Relaxed structures from a DFT study of Cl substituting for Al at the coincidence interface of Al3Sc(111) with N-terminated WC-type TaN(0001)

They can include metastable forms and reference structures, such as a clean host or a free molecule. Learned potentials proposed many of the starting structures, and made any amorphous part.

A periodic cell (Al53ClN48Sc18Ta36), relaxed in r2SCAN with the first 36 atoms held:
156
Lattice="8.6688 5.0049 0 -8.6688 5.0049 0 -2.8896 1.6683 22.9648" pbc="T T T"
Ta -2.89 1.668 19.296
Ta -7.229 4.173 19.303
Ta -4.33 4.173 19.303
Ta -1.45 4.173 19.303
Ta 1.45 4.173 19.303
Ta -8.669 6.667 19.303
Ta -5.779 6.673 19.296
Ta -2.89 6.667 19.303
Ta 0 6.673 19.296
Ta 2.89 6.667 19.303
Ta -4.339 9.178 19.303
Ta -1.44 9.178 19.303
N -5.779 3.336 20.667
N -2.89 3.285 20.737
N 0 3.336 20.667
N -10.158 5.864 20.737
N -7.18 5.864 20.737
N -4.378 5.864 20.737
N -1.401 5.864 20.737
N 1.401 5.864 20.737
N 4.379 5.864 20.737
N -5.779 8.29 20.737
N -2.89 8.341 20.667
N 0 8.29 20.737
Al -4.363 2.518 21.874
Al -1.417 2.518 21.874
Al -5.779 4.972 21.874
Al 0 4.972 21.874
Al -7.252 7.523 21.874
Al -4.307 7.523 21.874
Al -1.473 7.523 21.874
Al 1.473 7.523 21.874
Al -2.89 9.977 21.874
Sc -8.669 5.004 22.115
Sc -2.89 5.004 22.115
Sc 2.89 5.004 22.115
Sc -5.772 6.668 1.305
Sc 0.009 6.667 1.311
Sc 5.788 6.666 1.31
Al 0.008 1.629 1.412
Al -7.242 4.182 1.416
Al -4.303 4.178 1.42
Al -1.467 4.183 1.412
Al 1.481 4.182 1.413
Al 4.316 4.181 1.414
Al -2.88 6.64 1.418
Al 2.9 6.642 1.419
Al -1.413 9.181 1.418
Al -1.446 2.488 3.725
Al 1.473 2.485 3.726
Al -5.761 4.998 3.732
Sc -2.871 4.993 3.749
Al 0.011 5.011 3.726
Sc 2.9 5 3.748
Al 5.782 4.994 3.742
Al -4.32 7.493 3.731
Al 1.455 7.509 3.739
Sc 0.009 10.001 3.749
Al -1.423 7.494 3.752
Al 4.355 7.492 3.751
Al -2.877 3.322 6.113
Sc 0.003 3.334 6.072
Al 2.913 3.306 6.07
Al -7.186 5.832 6.072
Al -4.317 5.827 6.068
Al -1.426 5.835 6.11
Al 4.331 5.818 6.127
Al 7.18 5.829 6.052
Al 1.428 5.883 6.052
Al 0.016 8.352 6.125
Sc -5.757 3.34 6.153
Sc -2.882 8.323 6.154
Al -0.054 1.552 8.24
Al 1.517 4.274 8.245
Sc -5.675 6.616 8.408
Sc -2.856 1.653 8.494
Al -4.299 4.134 8.486
Al -1.357 4.118 8.538
Al 4.368 4.154 8.519
Sc 0.027 6.648 8.495
Al -2.84 6.659 8.481
Al 2.918 6.689 8.541
Al -1.439 9.143 8.541
Al 1.476 9.154 8.518
Cl 1.357 2.54 10.016
Sc 2.841 4.905 10.81
Sc -2.93 5.03 10.752
Sc -8.605 5.099 10.81
Al 5.794 5.08 10.931
Al -1.38 7.51 10.928
Al 1.388 7.458 10.932
Al 4.364 7.454 10.927
Al -1.512 2.557 10.996
Al -5.794 5.003 11.008
Al -0.078 5.036 10.995
Al -4.343 7.522 11.009
N 2.887 8.309 12.007
N -2.862 8.361 12.004
N -2.925 3.319 12.115
N -0.12 3.406 12.116
N 1.402 5.842 12.101
N 4.35 5.848 12.091
N -10.137 5.876 12.1
N -4.376 5.864 12.117
N -1.445 5.879 12.115
N 0.001 8.324 12.091
N -7.169 5.771 12.177
N -5.695 8.329 12.175
Ta -2.893 1.671 13.525
Ta -4.34 4.171 13.513
Ta -1.473 4.188 13.529
Ta 1.442 4.15 13.472
Ta -8.652 6.686 13.472
Ta -5.787 6.678 13.51
Ta -2.891 6.678 13.512
Ta -0.004 6.675 13.525
Ta 2.886 6.658 13.504
Ta -4.32 9.186 13.52
Ta -1.433 9.188 13.504
Ta 1.444 9.159 13.521
N -0.004 3.339 14.95
N -2.9 3.338 14.974
N -10.105 5.843 14.96
N -7.228 5.835 14.961
N -4.334 5.839 14.97
N -1.451 5.847 14.974
N 1.446 5.83 14.96
N 4.328 5.841 14.97
N -5.777 8.348 14.961
N -2.883 8.344 14.965
N -0.005 8.347 14.97
N 2.891 8.335 14.966
Ta -2.89 1.669 16.409
Ta -4.337 4.171 16.408
Ta -1.447 4.172 16.409
Ta 1.443 4.17 16.397
Ta -8.669 6.675 16.397
Ta -5.781 6.674 16.405
Ta -2.891 6.676 16.408
Ta 0 6.673 16.409
Ta 2.887 6.672 16.405
Ta -4.334 9.177 16.407
Ta -1.445 9.178 16.405
Ta 1.444 9.175 16.407
N 0.001 3.336 17.847
N -2.891 3.339 17.855
N -10.11 5.838 17.853
N -7.228 5.838 17.852
N -4.333 5.838 17.855
N -1.448 5.838 17.855
N 1.447 5.836 17.853
N 4.332 5.838 17.854
N -5.78 8.345 17.852
N -2.889 8.343 17.85
N -0.001 8.344 17.854
N 2.889 8.34 17.85

A periodic cell (Al53ClN48Sc18Ta36), relaxed in r2SCAN with the first 36 atoms held:
156
Lattice="8.6688 5.0049 0 -8.6688 5.0049 0 -2.8896 1.6683 22.9648" pbc="T T T"
Ta -2.89 1.668 19.296
Ta -7.229 4.173 19.303
Ta -4.33 4.173 19.303
Ta -1.45 4.173 19.303
Ta 1.45 4.173 19.303
Ta -8.669 6.667 19.303
Ta -5.779 6.673 19.296
Ta -2.89 6.667 19.303
Ta 0 6.673 19.296
Ta 2.89 6.667 19.303
Ta -4.339 9.178 19.303
Ta -1.44 9.178 19.303
N -5.779 3.336 20.667
N -2.89 3.285 20.737
N 0 3.336 20.667
N -10.158 5.864 20.737
N -7.18 5.864 20.737
N -4.378 5.864 20.737
N -1.401 5.864 20.737
N 1.401 5.864 20.737
N 4.379 5.864 20.737
N -5.779 8.29 20.737
N -2.89 8.341 20.667
N 0 8.29 20.737
Al -4.363 2.518 21.874
Al -1.417 2.518 21.874
Al -5.779 4.972 21.874
Al 0 4.972 21.874
Al -7.252 7.523 21.874
Al -4.307 7.523 21.874
Al -1.473 7.523 21.874
Al 1.473 7.523 21.874
Al -2.89 9.977 21.874
Sc -8.669 5.004 22.115
Sc -2.89 5.004 22.115
Sc 2.89 5.004 22.115
Sc -2.895 1.673 1.314
Sc -5.782 6.674 1.307
Sc -0.008 6.675 1.314
Al -0.001 1.639 1.421
Al -4.319 4.186 1.423
Al -1.472 4.188 1.423
Al 1.468 4.187 1.422
Al 4.309 4.189 1.425
Al -2.894 6.648 1.421
Al 2.884 6.646 1.424
Al -1.423 9.195 1.425
Al 1.415 9.19 1.424
Al 1.451 2.498 3.732
Al -5.789 5.015 3.747
Sc -2.905 5.013 3.746
Al -4.349 7.51 3.746
Al -4.327 2.501 3.763
Al -1.455 2.51 3.75
Al -0.012 5.01 3.751
Sc 2.88 5.012 3.768
Al 5.772 5.022 3.753
Al -1.442 7.501 3.764
Al 1.427 7.505 3.752
Sc -0.012 10.014 3.767
Al -1.458 0.878 6.125
Sc 0.02 3.327 6.127
Al 2.906 3.323 6.089
Al -2.899 3.365 6.111
Al -7.204 5.835 6.088
Al -4.347 5.845 6.099
Al -1.472 5.831 6.114
Al 1.403 5.829 6.126
Al 4.344 5.852 6.123
Al -0.007 8.33 6.125
Sc 2.871 8.327 6.149
Sc -2.885 8.368 6.15
Al 0.068 1.568 8.467
Sc -2.869 1.71 8.485
Al -4.459 4.165 8.502
Al 1.567 4.165 8.466
Al 4.361 4.187 8.512
Sc -0.019 6.635 8.482
Sc -5.78 6.677 8.475
Al 2.891 6.688 8.511
Al -2.943 6.788 8.506
Al -1.456 9.171 8.512
Al 1.445 9.15 8.511
Cl -1.33 4.101 9.271
Sc 2.897 5.02 10.744
Sc -0.008 9.999 10.746
Sc -2.979 5.058 10.801
Al 1.468 2.491 10.899
Al 5.774 5.027 10.901
Al -5.824 5.062 10.916
Al -4.405 7.52 10.916
Al -1.395 7.49 10.905
Al 1.423 7.503 10.9
Al 4.377 7.474 10.906
Al -1.483 2.378 11.01
Al 0.089 5.101 11.009
N -5.771 3.342 12.011
N -0.008 3.343 11.982
N -2.889 8.334 12.012
N -2.879 3.305 12.085
N -1.411 5.848 12.084
N -7.201 5.862 12.108
N -4.385 5.869 12.117
N 1.441 5.873 12.14
N 4.373 5.859 12.112
N -5.787 8.313 12.109
N 0.003 8.3 12.111
N -1.475 10.832 12.14
Ta -7.225 4.172 13.498
Ta -4.331 4.172 13.5
Ta -1.448 4.173 13.494
Ta 1.453 4.172 13.506
Ta -8.665 6.666 13.506
Ta -5.782 6.675 13.523
Ta -2.888 6.67 13.5
Ta 0.003 6.676 13.526
Ta 2.896 6.673 13.505
Ta 5.779 6.67 13.527
Ta -4.335 9.177 13.498
Ta -1.441 9.171 13.505
N 0 3.337 14.949
N -5.777 3.337 14.951
N -2.888 3.343 14.956
N -7.227 5.835 14.959
N -4.329 5.836 14.959
N -1.449 5.834 14.956
N 1.452 5.837 14.963
N 4.332 5.836 14.961
N -5.777 8.347 14.96
N -2.889 8.34 14.951
N 0.002 8.345 14.961
N -1.439 10.839 14.963
Ta -2.889 1.668 16.408
Ta -7.223 4.17 16.403
Ta -4.334 4.17 16.402
Ta -1.444 4.17 16.401
Ta 1.445 4.17 16.404
Ta -8.668 6.673 16.404
Ta -5.778 6.672 16.408
Ta -2.889 6.673 16.402
Ta 0 6.672 16.408
Ta 2.891 6.673 16.404
Ta -4.333 9.175 16.403
Ta -1.444 9.174 16.404
N -5.779 3.336 17.846
N -2.889 3.34 17.85
N 0 3.336 17.846
N -4.331 5.837 17.85
N -1.447 5.837 17.85
N -2.889 8.341 17.846
N -10.111 5.837 17.851
N -7.226 5.837 17.851
N 1.448 5.837 17.851
N 4.333 5.837 17.851
N -5.778 8.344 17.85
N 0.001 8.344 17.851

A slab (Al53ClN48Sc18Ta36), relaxed in r2SCAN with the first 36 atoms held:
156
Lattice="8.6688 5.0049 0 -8.6688 5.0049 0 0 0 34.59" pbc="T T F"
Ta 0 1.662 13.432
Ta -7.229 4.173 13.432
Ta -4.33 4.173 13.432
Ta -1.45 4.173 13.432
Ta 1.45 4.173 13.432
Ta 4.33 4.173 13.432
Ta 7.229 4.173 13.432
Ta -5.779 6.672 13.426
Ta -2.89 6.667 13.432
Ta 0 6.672 13.426
Ta 2.89 6.667 13.432
Ta 5.779 6.672 13.426
N -5.779 3.336 14.796
N 0 3.336 14.796
N 5.779 3.336 14.796
N -1.489 0.859 14.867
N 1.489 0.859 14.867
N -2.89 3.285 14.867
N 2.89 3.285 14.867
N -4.378 5.864 14.867
N -1.401 5.864 14.867
N 1.401 5.864 14.867
N 4.379 5.864 14.867
N 0 8.29 14.867
Al -4.363 2.518 16.003
Al -1.417 2.518 16.003
Al 1.417 2.518 16.003
Al 4.362 2.518 16.003
Al -5.779 4.972 16.003
Al 0 4.972 16.003
Al 5.779 4.972 16.003
Al -1.473 7.523 16.003
Al 1.473 7.523 16.003
Sc 0 -0.001 16.244
Sc -2.89 5.004 16.244
Sc 2.89 5.004 16.244
N -1.449 0.842 6.5
N 1.441 0.842 6.499
N -5.783 3.344 6.499
N -2.893 3.344 6.499
N -0.004 3.344 6.499
N 2.886 3.344 6.499
N 5.776 3.344 6.499
N -4.338 5.847 6.499
N -1.448 5.847 6.499
N 1.441 5.847 6.5
N 4.331 5.847 6.499
N -0.004 8.349 6.499
Ta -2.889 1.667 7.559
Ta 0.001 1.667 7.557
Ta -7.223 4.169 7.557
Ta -4.333 4.169 7.557
Ta -1.444 4.169 7.557
Ta 1.446 4.169 7.557
Ta 4.335 4.169 7.557
Ta -5.778 6.672 7.559
Ta -2.889 6.672 7.557
Ta 0.001 6.672 7.559
Ta 2.891 6.672 7.557
Ta -1.444 9.174 7.557
N -2.889 3.334 9.134
N 0.001 3.334 9.134
N 2.891 3.334 9.134
N -7.223 5.837 9.134
N -4.333 5.837 9.134
N -1.444 5.837 9.134
N 1.446 5.837 9.135
N 4.335 5.837 9.134
N 7.225 5.837 9.135
N -2.889 8.339 9.134
N 0.001 8.339 9.134
N 2.891 8.339 9.134
Ta -2.89 1.667 10.534
Ta 0 1.668 10.534
Ta 2.89 1.668 10.534
Ta -7.224 4.17 10.534
Ta -4.334 4.17 10.534
Ta -1.445 4.17 10.534
Ta 1.445 4.17 10.534
Ta 4.335 4.17 10.534
Ta 7.224 4.17 10.534
Ta -2.889 6.673 10.534
Ta 0 6.672 10.535
Ta 2.89 6.673 10.534
N -1.442 0.832 11.996
N -5.779 3.336 11.99
N -2.889 3.338 11.995
N 0 3.336 11.991
N 2.89 3.338 11.996
N -7.226 5.837 11.996
N -4.332 5.837 11.995
N -1.447 5.837 11.996
N 1.448 5.837 11.996
N 4.332 5.837 11.995
N -2.889 8.341 11.99
N 0 8.343 11.996
Sc -5.775 3.336 18.414
Sc 0.003 3.337 18.418
Sc -2.887 8.339 18.416
Al -1.466 0.849 18.528
Al 1.477 0.853 18.52
Al -2.886 3.307 18.528
Al 2.893 3.305 18.524
Al -4.351 5.852 18.534
Al -1.417 5.855 18.527
Al 1.426 5.852 18.533
Al 4.364 5.857 18.524
Al 0.002 8.307 18.523
Al -7.218 4.17 20.848
Sc -2.886 1.668 20.869
Al 0.002 1.682 20.859
Sc 2.89 1.674 20.864
Al -4.338 4.168 20.867
Al -1.439 4.171 20.864
Al 1.439 4.171 20.866
Al 4.341 4.168 20.859
Al -2.885 6.682 20.867
Sc 0.003 6.676 20.87
Al 2.895 6.679 20.86
Al -1.451 9.17 20.858
Sc 0 0.004 23.213
Al -4.321 2.5 23.239
Al -1.431 2.517 23.231
Al 1.448 2.508 23.237
Al 4.352 2.515 23.221
Al -5.779 5.003 23.214
Sc -2.885 5.012 23.248
Al 0.008 5.001 23.239
Sc 2.897 5.013 23.237
Al 5.789 5.001 23.245
Al -1.436 7.506 23.248
Al 1.455 7.515 23.221
Sc 2.877 8.333 25.537
Al 1.412 0.815 25.601
Al -1.426 0.86 25.613
Al -2.901 3.386 25.641
Sc 0.005 3.356 25.616
Al 2.926 3.369 25.605
Al -4.369 5.828 25.562
Al 1.448 5.832 25.63
Sc -2.854 8.323 25.614
Al 0.023 8.382 25.62
Al -1.471 5.818 25.666
Al 4.316 5.821 25.663
Sc 2.901 1.678 27.882
Sc -2.844 1.752 27.944
Al 0.081 1.584 27.973
Al -4.44 4.187 28.017
Al 1.641 4.226 27.957
Al 7.304 4.309 27.974
Al -3.009 6.61 28.024
Sc 0.002 6.67 27.987
Al -7.23 4.191 28.064
Al 4.392 4.185 28.114
Al 2.945 6.68 28.096
Cl -1.577 6.217 29.833

A slab (Al53ClN48Sc18Ta36), relaxed in r2SCAN with the first 36 atoms held:
156
Lattice="8.6688 5.0049 0 -8.6688 5.0049 0 0 0 34.59" pbc="T T F"
Ta 0 1.662 13.432
Ta -7.229 4.173 13.432
Ta -4.33 4.173 13.432
Ta -1.45 4.173 13.432
Ta 1.45 4.173 13.432
Ta 4.33 4.173 13.432
Ta 7.229 4.173 13.432
Ta -5.779 6.672 13.426
Ta -2.89 6.667 13.432
Ta 0 6.672 13.426
Ta 2.89 6.667 13.432
Ta 5.779 6.672 13.426
N -5.779 3.336 14.796
N 0 3.336 14.796
N 5.779 3.336 14.796
N -1.489 0.859 14.867
N 1.489 0.859 14.867
N -2.89 3.285 14.867
N 2.89 3.285 14.867
N -4.378 5.864 14.867
N -1.401 5.864 14.867
N 1.401 5.864 14.867
N 4.379 5.864 14.867
N 0 8.29 14.867
Al -4.363 2.518 16.003
Al -1.417 2.518 16.003
Al 1.417 2.518 16.003
Al 4.362 2.518 16.003
Al -5.779 4.972 16.003
Al 0 4.972 16.003
Al 5.779 4.972 16.003
Al -1.473 7.523 16.003
Al 1.473 7.523 16.003
Sc 0 -0.001 16.244
Sc -2.89 5.004 16.244
Sc 2.89 5.004 16.244
N -1.449 0.842 6.499
N 1.442 0.842 6.499
N -5.783 3.344 6.499
N -2.893 3.344 6.499
N -0.004 3.344 6.499
N 2.886 3.344 6.499
N 5.776 3.344 6.499
N -4.338 5.847 6.499
N -1.448 5.847 6.499
N 1.441 5.847 6.5
N 4.331 5.847 6.499
N -0.004 8.349 6.499
Ta -2.889 1.667 7.559
Ta 0.001 1.667 7.557
Ta -4.333 4.169 7.557
Ta -1.444 4.169 7.557
Ta 1.446 4.169 7.557
Ta 4.335 4.169 7.557
Ta -5.778 6.672 7.559
Ta -2.889 6.672 7.557
Ta 0.001 6.672 7.559
Ta 2.891 6.672 7.557
Ta -1.444 9.174 7.557
Ta 1.446 9.174 7.557
N -2.889 3.334 9.134
N 0.001 3.334 9.134
N 2.891 3.334 9.134
N -7.223 5.837 9.134
N -4.333 5.837 9.134
N -1.444 5.837 9.134
N 1.446 5.837 9.135
N 4.335 5.837 9.134
N 7.225 5.837 9.134
N -2.888 8.339 9.134
N 0.001 8.339 9.134
N 2.891 8.339 9.134
Ta -2.89 1.667 10.534
Ta 0 1.668 10.534
Ta 2.89 1.667 10.534
Ta -7.224 4.17 10.534
Ta -4.334 4.17 10.534
Ta -1.445 4.17 10.534
Ta 1.445 4.17 10.534
Ta 4.335 4.17 10.534
Ta 7.224 4.17 10.534
Ta -2.889 6.673 10.534
Ta 0 6.672 10.535
Ta 2.89 6.673 10.534
N -1.442 0.832 11.995
N -5.779 3.336 11.99
N -2.889 3.338 11.995
N 0 3.336 11.99
N 2.89 3.338 11.996
N -7.226 5.837 11.996
N -4.332 5.837 11.995
N -1.447 5.837 11.995
N 1.448 5.837 11.996
N 4.332 5.837 11.995
N -2.889 8.341 11.99
N 0 8.343 11.996
Sc 0 3.333 18.418
Sc -2.888 8.338 18.415
Sc 2.891 8.339 18.416
Al -1.465 0.847 18.532
Al -2.889 3.303 18.526
Al 2.89 3.297 18.518
Al -4.353 5.848 18.534
Al -7.198 5.851 18.526
Al -1.422 5.85 18.531
Al 1.422 5.851 18.529
Al 4.361 5.853 18.525
Al -0.001 8.304 18.522
Al 4.337 4.167 20.849
Al -0.001 1.676 20.866
Sc 2.884 1.666 20.863
Al -7.218 4.167 20.86
Al -4.338 4.165 20.866
Al -1.442 4.167 20.864
Al 1.434 4.165 20.859
Al -2.888 6.68 20.868
Sc 0.002 6.672 20.87
Al 2.891 6.684 20.861
Sc 5.778 6.672 20.869
Al -1.446 9.17 20.858
Al -4.327 2.5 23.247
Al -1.435 2.503 23.236
Al 1.443 2.501 23.238
Al 4.336 2.507 23.212
Al -5.779 4.986 23.224
Sc -2.891 5.003 23.248
Al -0.003 4.991 23.234
Sc 2.888 5.008 23.215
Al 5.777 4.997 23.223
Al -1.436 7.5 23.239
Al 1.454 7.504 23.242
Sc -0.001 10.004 23.236
Sc 5.782 3.357 25.537
Al -1.435 0.838 25.63
Sc -5.743 3.319 25.612
Sc -0.011 3.329 25.617
Al 2.892 3.381 25.601
Al -7.23 5.797 25.605
Al -1.491 5.828 25.648
Al 1.433 5.816 25.613
Al 4.314 5.806 25.619
Al -4.341 5.876 25.564
Al -2.884 3.375 25.66
Al 0.009 8.375 25.664
Sc -0.045 6.602 27.946
Sc -5.779 6.668 27.883
Al 0.052 1.476 27.953
Sc -2.883 1.678 27.983
Al 1.563 4.154 27.976
Al -4.341 4.31 28.024
Al 2.815 6.547 27.971
Al -2.954 6.765 28.019
Al 4.319 4.172 28.062
Al -1.421 9.133 28.097
Al 1.463 9.126 28.12
Cl -3.279 3.27 29.832

A slab (Al53ClN48Sc18Ta36), relaxed in r2SCAN with the first 36 atoms held:
156
Lattice="8.6688 5.0049 0 -8.6688 5.0049 0 0 0 34.59" pbc="T T F"
Ta 0 1.662 13.432
Ta -7.229 4.173 13.432
Ta -4.33 4.173 13.432
Ta -1.45 4.173 13.432
Ta 1.45 4.173 13.432
Ta 4.33 4.173 13.432
Ta 7.229 4.173 13.432
Ta -5.779 6.672 13.426
Ta -2.89 6.667 13.432
Ta 0 6.672 13.426
Ta 2.89 6.667 13.432
Ta 5.779 6.672 13.426
N -5.779 3.336 14.796
N 0 3.336 14.796
N 5.779 3.336 14.796
N -1.489 0.859 14.867
N 1.489 0.859 14.867
N -2.89 3.285 14.867
N 2.89 3.285 14.867
N -4.378 5.864 14.867
N -1.401 5.864 14.867
N 1.401 5.864 14.867
N 4.379 5.864 14.867
N 0 8.29 14.867
Al -4.363 2.518 16.003
Al -1.417 2.518 16.003
Al 1.417 2.518 16.003
Al 4.362 2.518 16.003
Al -5.779 4.972 16.003
Al 0 4.972 16.003
Al 5.779 4.972 16.003
Al -1.473 7.523 16.003
Al 1.473 7.523 16.003
Sc 0 -0.001 16.244
Sc -2.89 5.004 16.244
Sc 2.89 5.004 16.244
Cl -0.003 3.342 4.654
N -0.002 3.34 6.356
N -1.44 0.883 6.494
N 1.437 0.882 6.494
N -5.783 3.341 6.503
N -2.849 3.322 6.494
N 2.844 3.323 6.494
N 5.777 3.342 6.504
N -4.317 5.831 6.506
N -1.41 5.813 6.495
N 1.407 5.814 6.495
N 4.312 5.832 6.505
N -0.002 8.367 6.505
Ta -5.753 6.658 7.548
Ta 0 6.704 7.547
Ta 5.754 6.656 7.547
Ta 0 1.641 7.589
Ta -7.219 4.19 7.559
Ta -4.318 4.155 7.558
Ta -1.468 4.183 7.591
Ta 1.467 4.183 7.59
Ta 4.319 4.155 7.558
Ta 7.221 4.188 7.559
Ta -2.87 6.665 7.558
Ta 2.871 6.665 7.558
N -5.778 3.335 9.134
N -2.899 3.341 9.135
N 0 3.335 9.075
N 2.899 3.34 9.135
N -7.224 5.827 9.135
N -4.335 5.839 9.143
N -1.455 5.842 9.135
N 1.456 5.842 9.135
N 4.337 5.838 9.143
N 7.225 5.826 9.135
N -2.889 8.34 9.135
N 0 8.338 9.143
Ta -2.889 1.668 10.533
Ta 0 1.668 10.53
Ta 2.889 1.668 10.533
Ta -4.337 4.171 10.536
Ta -1.445 4.17 10.53
Ta 1.445 4.17 10.53
Ta 4.336 4.171 10.536
Ta -2.892 6.674 10.536
Ta 0 6.671 10.533
Ta 2.892 6.674 10.536
Ta -1.445 9.173 10.536
Ta 1.445 9.173 10.536
N -1.441 0.833 11.994
N 1.441 0.833 11.994
N -5.779 3.336 11.992
N -2.888 3.339 11.994
N 0 3.336 11.987
N 2.888 3.339 11.994
N 5.779 3.336 11.992
N -4.333 5.837 11.996
N -1.447 5.835 11.994
N 1.448 5.835 11.994
N 4.333 5.837 11.996
N 0 8.342 11.996
Sc 0 3.335 18.419
Sc -2.89 8.34 18.414
Sc 2.89 8.34 18.415
Al -1.469 0.849 18.529
Al 1.471 0.85 18.526
Al -2.891 3.306 18.526
Al 2.889 3.302 18.524
Al -4.356 5.851 18.534
Al -1.422 5.853 18.528
Al 1.421 5.853 18.529
Al 4.359 5.855 18.526
Al -0.002 8.306 18.522
Sc -2.891 1.67 20.866
Al -0.004 1.681 20.867
Sc 2.883 1.671 20.87
Al -4.342 4.167 20.865
Al -1.442 4.169 20.867
Al 1.433 4.169 20.867
Al 4.335 4.171 20.856
Al 7.216 4.169 20.858
Al -2.89 6.684 20.865
Sc -0.002 6.672 20.867
Al 2.888 6.682 20.861
Al 1.445 9.175 20.856
Al -4.329 2.504 23.238
Al -1.438 2.513 23.241
Al 1.436 2.509 23.25
Al 4.338 2.515 23.219
Al -5.787 4.997 23.22
Sc -2.899 5.013 23.242
Al -0.004 4.997 23.244
Sc 2.888 5.013 23.235
Al 5.777 5.006 23.227
Sc 8.664 5.005 23.234
Al -1.442 7.505 23.238
Al 1.444 7.51 23.224
Sc 5.779 3.352 25.547
Sc 2.878 8.337 25.545
Al -1.435 0.843 25.63
Sc -0.013 3.347 25.646
Al -2.907 3.376 25.639
Al 2.903 3.371 25.615
Al -7.242 5.816 25.615
Al -4.34 5.843 25.606
Al -1.485 5.836 25.646
Al 1.443 5.83 25.629
Al 4.304 5.827 25.654
Al -0.002 8.381 25.654
Sc -2.845 1.707 27.944
Sc -0.006 6.624 27.945
Sc -5.763 6.67 27.908
Al 0.061 1.493 27.979
Al -4.372 4.193 28.031
Al 1.632 4.213 27.981
Al -2.923 6.703 28.036
Al 4.367 4.192 28.086
Al 2.926 6.674 28.11
Al 1.446 9.144 28.089
Al -1.422 9.152 28.11

A slab (Al53ClN48Sc18Ta36), relaxed in r2SCAN with the first 36 atoms held:
156
Lattice="8.6688 5.0049 0 -8.6688 5.0049 0 0 0 34.59" pbc="T T F"
Ta 0 1.662 13.432
Ta -7.229 4.173 13.432
Ta -4.33 4.173 13.432
Ta -1.45 4.173 13.432
Ta 1.45 4.173 13.432
Ta 4.33 4.173 13.432
Ta 7.229 4.173 13.432
Ta -5.779 6.672 13.426
Ta -2.89 6.667 13.432
Ta 0 6.672 13.426
Ta 2.89 6.667 13.432
Ta 5.779 6.672 13.426
N -5.779 3.336 14.796
N 0 3.336 14.796
N 5.779 3.336 14.796
N -1.489 0.859 14.867
N 1.489 0.859 14.867
N -2.89 3.285 14.867
N 2.89 3.285 14.867
N -4.378 5.864 14.867
N -1.401 5.864 14.867
N 1.401 5.864 14.867
N 4.379 5.864 14.867
N 0 8.29 14.867
Al -4.363 2.518 16.003
Al -1.417 2.518 16.003
Al 1.417 2.518 16.003
Al 4.362 2.518 16.003
Al -5.779 4.972 16.003
Al 0 4.972 16.003
Al 5.779 4.972 16.003
Al -1.473 7.523 16.003
Al 1.473 7.523 16.003
Sc 0 -0.001 16.244
Sc -2.89 5.004 16.244
Sc 2.89 5.004 16.244
N -1.449 0.842 6.499
N 1.442 0.842 6.499
N -5.783 3.344 6.499
N -2.893 3.344 6.499
N -0.004 3.344 6.499
N 2.886 3.344 6.499
N 5.776 3.344 6.499
N -4.338 5.847 6.499
N -1.448 5.847 6.499
N 1.441 5.847 6.5
N 4.331 5.847 6.499
N -0.004 8.349 6.499
Ta -2.889 1.667 7.559
Ta 0.001 1.667 7.557
Ta -4.333 4.169 7.557
Ta -1.444 4.169 7.557
Ta 1.446 4.169 7.557
Ta 4.335 4.169 7.557
Ta -5.778 6.672 7.559
Ta -2.889 6.672 7.557
Ta 0.001 6.672 7.559
Ta 2.891 6.672 7.557
Ta -1.444 9.174 7.557
Ta 1.446 9.174 7.557
N -2.889 3.334 9.134
N 0.001 3.334 9.134
N 2.891 3.334 9.134
N -7.223 5.837 9.134
N -4.333 5.837 9.134
N -1.444 5.837 9.134
N 1.446 5.837 9.134
N 4.335 5.837 9.134
N 7.225 5.837 9.134
N -2.888 8.339 9.134
N 0.001 8.339 9.134
N 2.891 8.339 9.134
Ta -2.89 1.667 10.534
Ta 0 1.668 10.534
Ta 2.89 1.667 10.534
Ta -7.224 4.17 10.534
Ta -4.334 4.17 10.534
Ta -1.445 4.17 10.534
Ta 1.445 4.17 10.534
Ta 4.335 4.17 10.534
Ta 7.224 4.17 10.534
Ta -2.889 6.673 10.534
Ta 0 6.672 10.534
Ta 2.89 6.673 10.534
N -1.442 0.832 11.995
N -5.779 3.336 11.99
N -2.889 3.338 11.995
N 0 3.336 11.99
N 2.89 3.338 11.995
N 5.779 3.336 11.99
N -7.226 5.837 11.995
N -4.332 5.837 11.995
N -1.447 5.837 11.995
N 1.448 5.837 11.995
N 4.332 5.837 11.995
N 0 8.343 11.995
Sc -0.001 3.335 18.42
Sc -2.889 8.339 18.413
Sc 2.89 8.34 18.415
Al -1.47 0.849 18.529
Al 1.469 0.85 18.525
Al -2.891 3.305 18.526
Al 2.888 3.302 18.522
Al -4.357 5.852 18.531
Al -1.421 5.854 18.528
Al 1.419 5.855 18.528
Al 4.358 5.854 18.528
Al -0.002 8.309 18.525
Sc -2.892 1.671 20.87
Al -0.004 1.677 20.869
Sc 2.885 1.669 20.864
Al -7.225 4.171 20.861
Al -4.344 4.166 20.863
Al -1.44 4.166 20.869
Al 1.436 4.166 20.862
Al 4.336 4.171 20.854
Al 7.219 4.17 20.86
Al -2.889 6.68 20.861
Sc 0.001 6.672 20.869
Al 2.887 6.682 20.86
Al -4.332 2.505 23.246
Al -1.444 2.51 23.248
Al 1.434 2.511 23.231
Al 4.334 2.507 23.21
Al -5.789 4.998 23.222
Sc -2.896 5.005 23.237
Al -0.004 4.997 23.244
Sc 2.888 5.014 23.23
Al 5.772 5.009 23.228
Al -1.442 7.502 23.232
Al 1.446 7.51 23.227
Sc 8.654 5.012 23.251
Sc 5.772 3.333 25.516
Sc 0.004 3.34 25.629
Al 2.906 3.364 25.596
Al -7.226 5.826 25.584
Al -4.332 5.833 25.588
Al -1.484 5.812 25.642
Al 1.455 5.825 25.632
Sc 2.866 8.344 25.562
Al -0.018 8.355 25.642
Al -1.429 0.843 25.702
Al -2.904 3.362 25.659
Al 4.311 5.825 25.664
Sc -0.011 6.598 27.94
Sc -5.758 6.665 27.88
Sc -2.86 1.702 28.038
Al -4.4 4.188 28.026
Al 1.636 4.187 27.953
Al -2.926 6.686 28.024
Al -1.435 9.082 28.001
Al 0.099 1.55 28.06
Al 4.363 4.173 28.062
Al 2.894 6.658 28.116
Al 1.399 9.167 28.093
Cl -1.256 2.314 29.826
